Relaxed structures: Fr2AsOF5

A uniaxial stress strained Fr2AsOF5 along [110]. Positive strain is tensile. Indices refer to the conventional cell of the ordered crystal (I4mm). On the cubic axes of the simpler crystal in which O and F aren't told apart, [110] is of the type <100>. The atoms and the rest of the lattice relaxed, so that the only stress is the imposed one.

Fr2AsOF5 (I4mm), relaxed in LDA (our DFT code):
{"group": "I4mm", "cell": {"a": 6.185, "c": 9.263}, "sites": [["As", "2a", 0, 0, 0.2354], ["F", "2a", 0, 0, 0.4309], ["F", "8c", 0.2047, 0.2047, 0.2583], ["Fr", "4b", 0, 0.5, 0.4998], ["O", "2a", 0, 0, 0.0569]]}

Fr2AsOF5 (I4mm), relaxed in r2SCAN+D4 (our DFT code):
{"group": "I4mm", "cell": {"a": 6.344, "c": 9.578}, "sites": [["As", "2a", 0, 0, 0.2358], ["F", "2a", 0, 0, 0.4255], ["F", "8c", 0.2, 0.2, 0.2579], ["Fr", "4b", 0, 0.5, 0.0001], ["O", "2a", 0, 0, 0.0629]]}

Fr2AsOF5 (I4mm), -0.8% uniaxial strain along [110], relaxed in HSE06 (our DFT code):
{"group": "Fmm2", "cell": {"a": 9.057, "b": 9.153, "c": 9.822}, "sites": [["As", "4a", 0, 0, 0.2364], ["F", "4a", 0, 0, 0.4208], ["F", "8c", 0, 0.1953, 0.2579], ["F", "8d", 0.1971, 0, 0.2579], ["Fr", "8b", 0.25, 0.25, 0.4996], ["O", "4a", 0, 0, 0.0679]]}

Fr2AsOF5 (I4mm), -0.8% uniaxial strain along [110], relaxed in PBEsol (VASP):
{"group": "Fmm2", "cell": {"a": 8.878, "b": 8.976, "c": 9.593}, "sites": [["As", "4a", 0, 0, 0.2356], ["F", "4a", 0, 0, 0.4274], ["F", "8c", 0, 0.2024, 0.2581], ["F", "8d", 0.2044, 0, 0.2582], ["Fr", "8b", 0.25, 0.25, 0.4999], ["O", "4a", 0, 0, 0.0607]]}

Fr2AsOF5 (I4mm), -0.8% uniaxial strain along [110], relaxed in r2SCAN (our DFT code):
{"group": "Fmm2", "cell": {"a": 8.966, "b": 9.063, "c": 9.656}, "sites": [["As", "4a", 0, 0, 0.2359], ["F", "4a", 0, 0, 0.4242], ["F", "8c", 0, 0.1981, 0.2579], ["F", "8d", 0.2001, 0, 0.258], ["Fr", "8b", 0.25, 0.25, 0.4999], ["O", "4a", 0, 0, 0.0643]]}

Fr2AsOF5 (I4mm), -0.8% uniaxial strain along [110], relaxed in LDA (our DFT code):
{"group": "Fmm2", "cell": {"a": 8.668, "b": 8.76, "c": 9.331}, "sites": [["As", "4a", 0, 0, 0.2353], ["F", "4a", 0, 0, 0.4296], ["F", "8c", 0, 0.2044, 0.2581], ["F", "8d", 0.2064, 0, 0.2581], ["Fr", "8b", 0.25, 0.25, 0.0003], ["O", "4a", 0, 0, 0.0581]]}

Fr2AsOF5 (I4mm), -0.8% uniaxial strain along [110], relaxed in r2SCAN+D4 (our DFT code):
{"group": "Fmm2", "cell": {"a": 8.898, "b": 8.989, "c": 9.627}, "sites": [["As", "4a", 0, 0, 0.2358], ["F", "4a", 0, 0, 0.4246], ["F", "8c", 0, 0.1997, 0.2578], ["F", "8d", 0.2016, 0, 0.2578], ["Fr", "8b", 0.25, 0.25, 0.0004], ["O", "4a", 0, 0, 0.0637]]}

Fr2AsOF5 (I4mm), -1.6% uniaxial strain along [110], relaxed in HSE06 (our DFT code):
{"group": "Fmm2", "cell": {"a": 8.984, "b": 9.17, "c": 9.845}, "sites": [["As", "4a", 0, 0, 0.2364], ["F", "4a", 0, 0, 0.4203], ["F", "8c", 0, 0.195, 0.2578], ["F", "8d", 0.1986, 0, 0.2579], ["Fr", "8b", 0.25, 0.25, 0.4998], ["O", "4a", 0, 0, 0.0683]]}

Fr2AsOF5 (I4mm), -1.6% uniaxial strain along [110], relaxed in PBEsol (VASP):
{"group": "Fmm2", "cell": {"a": 8.806, "b": 8.999, "c": 9.614}, "sites": [["As", "4a", 0, 0, 0.2356], ["F", "4a", 0, 0, 0.4271], ["F", "8c", 0, 0.202, 0.2581], ["F", "8d", 0.2059, 0, 0.2582], ["Fr", "8b", 0.25, 0.25, 0.4999], ["O", "4a", 0, 0, 0.061]]}

Fr2AsOF5 (I4mm), -1.6% uniaxial strain along [110], relaxed in r2SCAN (our DFT code):
{"group": "Fmm2", "cell": {"a": 8.894, "b": 9.086, "c": 9.681}, "sites": [["As", "4a", 0, 0, 0.2359], ["F", "4a", 0, 0, 0.4238], ["F", "8c", 0, 0.1976, 0.2579], ["F", "8d", 0.2016, 0, 0.258], ["Fr", "8b", 0.25, 0.25, 0.5], ["O", "4a", 0, 0, 0.0647]]}

Fr2AsOF5 (I4mm), -1.6% uniaxial strain along [110], relaxed in LDA (our DFT code):
{"group": "Fmm2", "cell": {"a": 8.599, "b": 8.787, "c": 9.364}, "sites": [["As", "4a", 0, 0, 0.2355], ["F", "4a", 0, 0, 0.4291], ["F", "8c", 0, 0.2039, 0.2581], ["F", "8d", 0.208, 0, 0.2583], ["Fr", "8b", 0.25, 0.25, 0.4999], ["O", "4a", 0, 0, 0.0588]]}

Fr2AsOF5 (I4mm), -1.6% uniaxial strain along [110], relaxed in r2SCAN+D4 (our DFT code):
{"group": "Fmm2", "cell": {"a": 8.826, "b": 9.019, "c": 9.658}, "sites": [["As", "4a", 0, 0, 0.2358], ["F", "4a", 0, 0, 0.4241], ["F", "8c", 0, 0.199, 0.2578], ["F", "8d", 0.2031, 0, 0.2579], ["Fr", "8b", 0.25, 0.25, 0.0002], ["O", "4a", 0, 0, 0.0643]]}

Fr2AsOF5 (I4mm), -2.4% uniaxial strain along [110], relaxed in HSE06 (our DFT code):
{"group": "Fmm2", "cell": {"a": 8.911, "b": 9.198, "c": 9.876}, "sites": [["As", "4a", 0, 0, 0.2364], ["F", "4a", 0, 0, 0.4199], ["F", "8c", 0, 0.1944, 0.2578], ["F", "8d", 0.2001, 0, 0.2579], ["Fr", "8b", 0.25, 0.25, 0.4998], ["O", "4a", 0, 0, 0.0688]]}

Fr2AsOF5 (I4mm), -2.4% uniaxial strain along [110], relaxed in PBEsol (VASP):
{"group": "Fmm2", "cell": {"a": 8.734, "b": 9.024, "c": 9.637}, "sites": [["As", "4a", 0, 0, 0.2356], ["F", "4a", 0, 0, 0.4267], ["F", "8c", 0, 0.2015, 0.258], ["F", "8d", 0.2074, 0, 0.2582], ["Fr", "8b", 0.25, 0.25, 0.4999], ["O", "4a", 0, 0, 0.0615]]}

Fr2AsOF5 (I4mm), -2.4% uniaxial strain along [110], relaxed in r2SCAN (our DFT code):
{"group": "Fmm2", "cell": {"a": 8.822, "b": 9.114, "c": 9.71}, "sites": [["As", "4a", 0, 0, 0.236], ["F", "4a", 0, 0, 0.4233], ["F", "8c", 0, 0.1971, 0.2578], ["F", "8d", 0.2031, 0, 0.258], ["Fr", "8b", 0.25, 0.25, 0.5], ["O", "4a", 0, 0, 0.0653]]}

Fr2AsOF5 (I4mm), -2.4% uniaxial strain along [110], relaxed in LDA (our DFT code):
{"group": "Fmm2", "cell": {"a": 8.529, "b": 8.813, "c": 9.39}, "sites": [["As", "4a", 0, 0, 0.2355], ["F", "4a", 0, 0, 0.4287], ["F", "8c", 0, 0.2033, 0.258], ["F", "8d", 0.2095, 0, 0.2583], ["Fr", "8b", 0.25, 0.25, 0.4999], ["O", "4a", 0, 0, 0.0594]]}

Fr2AsOF5 (I4mm), -2.4% uniaxial strain along [110], relaxed in r2SCAN+D4 (our DFT code):
{"group": "Fmm2", "cell": {"a": 8.755, "b": 9.043, "c": 9.684}, "sites": [["As", "4a", 0, 0, 0.2359], ["F", "4a", 0, 0, 0.4237], ["F", "8c", 0, 0.1986, 0.2577], ["F", "8d", 0.2046, 0, 0.2579], ["Fr", "8b", 0.25, 0.25, 0.0002], ["O", "4a", 0, 0, 0.0648]]}

Fr2AsOF5 (I4mm), -2.4% uniaxial strain along [110], other dimensions held, relaxed in HSE06 (our DFT code):
{"group": "Fmm2", "cell": {"a": 8.911, "b": 9.13, "c": 9.8}, "sites": [["As", "4a", 0, 0, 0.2363], ["F", "4a", 0, 0, 0.421], ["F", "8c", 0, 0.1958, 0.2577], ["F", "8d", 0.2002, 0, 0.2578], ["Fr", "8b", 0.25, 0.25, 0.0001], ["O", "4a", 0, 0, 0.0674]]}

Fr2AsOF5 (I4mm), -2.4% uniaxial strain along [110], other dimensions held, relaxed in PBEsol (VASP):
{"group": "Fmm2", "cell": {"a": 8.734, "b": 8.949, "c": 9.568}, "sites": [["As", "4a", 0, 0, 0.2355], ["F", "4a", 0, 0, 0.4278], ["F", "8c", 0, 0.2031, 0.258], ["F", "8d", 0.2075, 0, 0.2582], ["Fr", "8b", 0.25, 0.25, 0.0001], ["O", "4a", 0, 0, 0.0602]]}

Fr2AsOF5 (I4mm), -2.4% uniaxial strain along [110], other dimensions held, relaxed in r2SCAN (our DFT code):
{"group": "Fmm2", "cell": {"a": 8.822, "b": 9.039, "c": 9.63}, "sites": [["As", "4a", 0, 0, 0.2358], ["F", "4a", 0, 0, 0.4246], ["F", "8c", 0, 0.1986, 0.2578], ["F", "8d", 0.2032, 0, 0.2579], ["Fr", "8b", 0.25, 0.25, 0.0002], ["O", "4a", 0, 0, 0.0638]]}

Fr2AsOF5 (I4mm), -2.4% uniaxial strain along [110], other dimensions held, relaxed in LDA (our DFT code):
{"group": "Fmm2", "cell": {"a": 8.529, "b": 8.738, "c": 9.298}, "sites": [["As", "4a", 0, 0, 0.2353], ["F", "4a", 0, 0, 0.4302], ["F", "8c", 0, 0.205, 0.258], ["F", "8d", 0.2096, 0, 0.2582], ["Fr", "8b", 0.25, 0.25, 0.0002], ["O", "4a", 0, 0, 0.0576]]}

Fr2AsOF5 (I4mm), -2.4% uniaxial strain along [110], other dimensions held, relaxed in r2SCAN+D4 (our DFT code):
{"group": "Fmm2", "cell": {"a": 8.755, "b": 8.97, "c": 9.593}, "sites": [["As", "4a", 0, 0, 0.2357], ["F", "4a", 0, 0, 0.4251], ["F", "8c", 0, 0.2001, 0.2577], ["F", "8d", 0.2047, 0, 0.2578], ["Fr", "8b", 0.25, 0.25, 0.0005], ["O", "4a", 0, 0, 0.0631]]}
